Relaxed structures: Pmmn Ag3Sn(001) on Fd-3m Si(100)

4 cells of Ag3Sn(001) on 8 of Si(100), with [1-10] along [011]; the film is strained by +3.1% and −0.3% in the plane and −1.6% along its normal. The learned potential PET-MAD placed the film on the substrate, for up to three pairs of terminations. DFT then relaxed up to 6 Å on each side of the interface, with the rest of the substrate held and the rest of the film rigid, and the same atoms of each slab alone.

The interface (72 Ag, 16 H, 136 Si and 24 Sn atoms), relaxed in r2SCAN+rVV10:
248
Lattice="-7.6806 0 0 -3.8403 -15.3612 0 0 0 51.2" pbc="T T F"
H -9.598 -13.702 6.504
H -5.758 -13.702 6.504
H -9.598 -9.861 6.504
H -5.758 -9.861 6.504
H -5.758 -6.021 6.504
H -1.918 -6.021 6.504
H -5.758 -2.181 6.504
H -1.918 -2.181 6.504
H -9.606 -11.671 7.654
H -5.766 -11.671 7.654
H -9.606 -7.83 7.654
H -5.766 -7.83 7.654
H -5.766 -3.99 7.654
H -1.926 -3.99 7.654
H -5.766 -0.15 7.654
H -1.926 -0.15 7.654
Si -9.601 -13.138 7.878
Si -5.761 -13.138 7.878
Si -9.601 -9.298 7.878
Si -5.761 -9.298 7.878
Si -5.761 -5.457 7.878
Si -1.92 -5.457 7.878
Si -5.761 -1.617 7.878
Si -1.92 -1.617 7.878
Si -7.682 -13.466 9.169
Si -3.842 -13.466 9.169
Si -7.682 -9.625 9.169
Si -3.842 -9.625 9.169
Si -7.682 -5.785 9.169
Si -3.842 -5.785 9.169
Si -7.682 -1.945 9.169
Si -3.842 -1.945 9.169
Si -7.68 -11.543 10.525
Si -3.84 -11.543 10.525
Si -7.68 -7.703 10.525
Si -3.84 -7.703 10.525
Si -7.68 -3.863 10.525
Si -3.84 -3.863 10.525
Si -7.68 -0.022 10.525
Si -3.84 -0.022 10.525
Si -9.601 -15.359 11.881
Si -5.761 -15.359 11.881
Si -9.601 -11.519 11.881
Si -5.761 -11.519 11.881
Si -5.761 -7.679 11.881
Si -1.921 -7.679 11.881
Si -5.761 -3.838 11.881
Si -1.921 -3.838 11.881
Si -9.601 -13.441 13.236
Si -5.76 -13.441 13.236
Si -9.601 -9.601 13.236
Si -5.76 -9.601 13.236
Si -5.76 -5.76 13.236
Si -1.92 -5.76 13.236
Si -5.76 -1.92 13.236
Si -1.92 -1.92 13.236
Si -7.681 -13.441 14.594
Si -3.84 -13.441 14.594
Si -7.681 -9.601 14.594
Si -3.84 -9.601 14.594
Si -7.681 -5.76 14.594
Si -3.84 -5.76 14.594
Si -7.681 -1.92 14.594
Si -3.84 -1.92 14.594
Si -7.681 -11.521 15.951
Si -3.84 -11.521 15.951
Si -7.681 -7.681 15.951
Si -3.84 -7.681 15.951
Si -7.681 -3.84 15.951
Si -3.84 -3.84 15.951
Si -3.84 0 15.951
Si 0 0 15.951
Si -9.601 -11.521 17.309
Si -5.76 -11.521 17.309
Si -5.76 -7.681 17.309
Si -1.92 -7.681 17.309
Si -5.76 -3.84 17.309
Si -1.92 -3.84 17.309
Si -5.76 0 17.309
Si -1.92 0 17.309
Si -9.601 -13.441 18.667
Si -5.76 -13.441 18.667
Si -9.601 -9.601 18.667
Si -5.76 -9.601 18.667
Si -5.76 -5.76 18.667
Si -1.92 -5.76 18.667
Si -5.76 -1.92 18.667
Si -1.92 -1.92 18.667
Si -7.681 -13.441 20.025
Si -3.84 -13.441 20.025
Si -7.681 -9.601 20.025
Si -3.84 -9.601 20.025
Si -7.681 -5.76 20.025
Si -3.84 -5.76 20.025
Si -7.681 -1.92 20.025
Si -3.84 -1.92 20.025
Si -7.681 -11.521 21.383
Si -3.84 -11.521 21.383
Si -7.681 -7.681 21.383
Si -3.84 -7.681 21.383
Si -7.681 -3.84 21.383
Si -3.84 -3.84 21.383
Si -3.84 0 21.383
Si 0 0 21.383
Si -9.601 -11.521 22.74
Si -5.76 -11.521 22.74
Si -5.76 -7.681 22.74
Si -1.92 -7.681 22.74
Si -5.76 -3.84 22.74
Si -1.92 -3.84 22.74
Si -5.76 0 22.74
Si -1.92 0 22.74
Si -9.601 -13.441 24.098
Si -5.76 -13.441 24.098
Si -9.601 -9.601 24.098
Si -5.76 -9.601 24.098
Si -5.76 -5.76 24.098
Si -1.92 -5.76 24.098
Si -5.76 -1.92 24.098
Si -1.92 -1.92 24.098
Si -3.841 -5.744 25.405
Si -7.679 -1.945 25.404
Si -3.847 -13.506 25.454
Si -7.677 -13.388 25.465
Si -7.684 -9.661 25.465
Si -3.833 -9.543 25.454
Si -7.684 -5.773 25.516
Si -3.837 -1.913 25.516
Si -3.842 -11.525 26.684
Si -7.685 -15.278 26.817
Si -7.675 -7.771 26.817
Si -3.848 -7.58 26.816
Si -3.805 -3.91 26.827
Si -7.713 -3.779 26.829
Si -7.672 -0.109 26.814
Si -7.681 -11.524 26.929
Si -5.758 -3.848 28.112
Si -9.599 -15.331 28.203
Si -9.718 -11.57 28.163
Si -5.645 -11.484 28.165
Si -5.762 -7.724 28.203
Si -1.917 -7.628 28.16
Si -1.922 -0.067 28.159
Si -1.919 -3.847 28.272
Si -5.01 -13.48 29.245
Si -2.667 -9.576 29.25
Si -6.4 -5.747 29.356
Si -5.117 -1.948 29.353
Si -8.813 -5.806 29.493
Si -2.703 -1.891 29.498
Si -10.264 -13.441 29.566
Si -5.094 -9.616 29.567
Ag -1.91 -3.858 31.144
Ag -6.682 -7.808 31.241
Sn -4.347 -5.788 31.228
Sn -7.148 -1.934 31.234
Ag -8.652 -15.287 31.256
Sn -6.346 -13.429 31.446
Ag -3.831 -11.546 31.367
Sn -8.993 -9.659 31.441
Ag -8.966 -12.536 31.857
Ag -6.375 -10.555 31.867
Ag -9.286 -6.707 31.913
Ag -6.986 -4.818 31.95
Ag -2.203 -1.018 31.916
Ag -3.631 -14.486 31.979
Ag -4.025 -8.604 31.972
Ag -4.51 -2.911 31.956
Ag -5.507 -6.723 33.721
Ag -3.1 -4.811 33.702
Ag -8.395 -2.925 33.703
Ag -5.987 -1.011 33.727
Ag -7.482 -14.483 33.775
Ag -5.028 -12.521 33.769
Ag -10.308 -10.572 33.766
Ag -7.85 -8.609 33.77
Ag -7.669 -11.548 34.432
Ag -5.748 -3.869 34.45
Sn -10.065 -13.458 34.535
Sn -5.269 -9.635 34.535
Ag -2.842 -7.686 34.46
Sn -8.164 -5.779 34.521
Sn -3.329 -1.954 34.521
Ag -0.972 -0.051 34.466
Sn -6.227 -13.468 36.29
Ag -3.827 -11.546 36.294
Sn -9.107 -9.627 36.29
Ag -6.707 -7.706 36.294
Sn -4.307 -5.787 36.29
Ag -1.907 -3.866 36.294
Sn -7.187 -1.947 36.29
Ag -4.787 -0.025 36.294
Ag -11.272 -14.434 37.12
Ag -8.866 -12.501 37.122
Ag -6.472 -10.593 37.12
Ag -4.066 -8.661 37.122
Ag -9.352 -6.753 37.12
Ag -6.946 -4.82 37.122
Ag -4.552 -2.913 37.12
Ag -2.146 -0.98 37.122
Ag -7.429 -14.433 38.796
Ag -5.024 -12.501 38.796
Ag -10.309 -10.592 38.796
Ag -7.904 -8.661 38.796
Ag -5.509 -6.752 38.796
Ag -3.103 -4.821 38.796
Ag -8.389 -2.912 38.796
Ag -5.984 -0.98 38.796
Sn -10.069 -13.469 39.626
Ag -7.668 -11.549 39.621
Sn -5.268 -9.628 39.626
Ag -2.868 -7.709 39.621
Sn -8.149 -5.788 39.626
Ag -5.748 -3.869 39.621
Sn -3.348 -1.948 39.626
Ag -0.948 -0.028 39.621
Sn -6.228 -13.467 41.37
Ag -3.828 -11.543 41.393
Sn -9.108 -9.627 41.37
Ag -6.708 -7.703 41.393
Sn -4.307 -5.786 41.37
Ag -1.908 -3.863 41.393
Sn -7.188 -1.946 41.37
Ag -4.788 -0.022 41.393
Ag -11.238 -14.406 42.168
Ag -8.9 -12.525 42.168
Ag -6.438 -10.566 42.168
Ag -4.1 -8.685 42.168
Ag -9.318 -6.725 42.168
Ag -6.98 -4.845 42.168
Ag -4.518 -2.885 42.168
Ag -2.179 -1.005 42.168
Ag -7.468 -14.444 43.917
Ag -4.989 -12.482 43.915
Ag -2.667 -10.604 43.917
Ag -7.869 -8.642 43.915
Ag -5.548 -6.763 43.917
Ag -3.069 -4.802 43.915
Ag -0.747 -2.923 43.917
Ag -5.949 -0.961 43.915
Ag -7.668 -11.544 44.518
Ag -2.868 -7.704 44.518
Ag -5.748 -3.863 44.518
Ag -0.948 -0.023 44.518
Sn -10.072 -13.458 44.766
Sn -5.271 -9.618 44.766
Sn -8.152 -5.777 44.766
Sn -3.351 -1.937 44.766

The strained slab of Pmmn Ag3Sn(001) alone (72 Ag and 24 Sn atoms), relaxed in r2SCAN+rVV10:
96
Lattice="-7.6806 0 0 -3.8403 -15.3612 0 0 0 26.88" pbc="T T F"
Sn -6.226 -13.483 6.677
Sn -9.105 -9.643 6.676
Sn -4.305 -5.802 6.677
Sn -7.186 -1.962 6.676
Ag -3.826 -11.562 6.881
Ag -6.706 -7.723 6.88
Ag -1.906 -3.882 6.88
Ag -4.786 -0.041 6.88
Ag -3.629 -14.47 7.459
Ag -8.823 -12.496 7.46
Ag -6.509 -10.63 7.46
Ag -4.022 -8.655 7.459
Ag -1.708 -6.788 7.459
Ag -6.904 -4.816 7.459
Ag -4.589 -2.949 7.459
Ag -2.103 -0.975 7.459
Ag -7.39 -14.413 9.221
Ag -5.06 -12.555 9.221
Ag -10.269 -10.572 9.22
Ag -7.94 -8.713 9.221
Ag -5.47 -6.732 9.22
Ag -3.14 -4.874 9.221
Ag -8.35 -2.892 9.22
Ag -6.02 -1.033 9.22
Sn -10.066 -13.483 9.923
Sn -5.264 -9.643 9.923
Sn -8.145 -5.803 9.924
Sn -3.345 -1.963 9.923
Ag -7.665 -11.565 9.999
Ag -2.864 -7.724 9.998
Ag -5.745 -3.884 9.998
Ag -0.944 -0.044 9.998
Sn -6.224 -13.486 11.77
Ag -3.823 -11.564 11.774
Sn -9.104 -9.645 11.77
Ag -6.703 -7.724 11.774
Sn -4.303 -5.805 11.77
Ag -1.903 -3.884 11.774
Sn -7.184 -1.965 11.77
Ag -4.783 -0.043 11.774
Ag -11.269 -14.451 12.6
Ag -8.863 -12.519 12.601
Ag -6.468 -10.611 12.6
Ag -4.062 -8.678 12.601
Ag -9.348 -6.771 12.6
Ag -6.942 -4.838 12.601
Ag -4.548 -2.931 12.6
Ag -2.142 -0.998 12.601
Ag -7.425 -14.451 14.275
Ag -5.02 -12.519 14.275
Ag -10.306 -10.61 14.275
Ag -7.9 -8.679 14.275
Ag -5.505 -6.77 14.275
Ag -3.1 -4.839 14.275
Ag -8.385 -2.93 14.275
Ag -5.98 -0.998 14.275
Sn -10.065 -13.486 15.105
Ag -7.665 -11.567 15.101
Sn -5.265 -9.646 15.105
Ag -2.864 -7.727 15.101
Sn -8.145 -5.806 15.105
Ag -5.745 -3.887 15.101
Sn -3.345 -1.966 15.105
Ag -0.944 -0.046 15.101
Sn -6.224 -13.485 16.85
Sn -9.104 -9.645 16.85
Sn -4.304 -5.804 16.85
Sn -7.184 -1.964 16.85
Ag -3.824 -11.561 16.873
Ag -6.705 -7.721 16.873
Ag -1.904 -3.881 16.873
Ag -4.784 -0.04 16.873
Ag -11.235 -14.424 17.647
Ag -8.896 -12.543 17.648
Ag -6.434 -10.584 17.647
Ag -4.096 -8.703 17.648
Ag -9.314 -6.743 17.647
Ag -6.976 -4.863 17.648
Ag -4.514 -2.903 17.647
Ag -2.176 -1.023 17.648
Ag -7.464 -14.462 19.397
Ag -4.986 -12.5 19.395
Ag -2.664 -10.622 19.397
Ag -7.866 -8.66 19.395
Ag -5.544 -6.782 19.397
Ag -3.065 -4.82 19.395
Ag -0.744 -2.941 19.397
Ag -5.946 -0.979 19.395
Ag -7.664 -11.562 19.998
Ag -2.864 -7.722 19.998
Ag -5.744 -3.881 19.998
Ag -0.944 -0.041 19.998
Sn -10.068 -13.476 20.245
Sn -5.268 -9.636 20.245
Sn -8.148 -5.795 20.245
Sn -3.348 -1.955 20.245
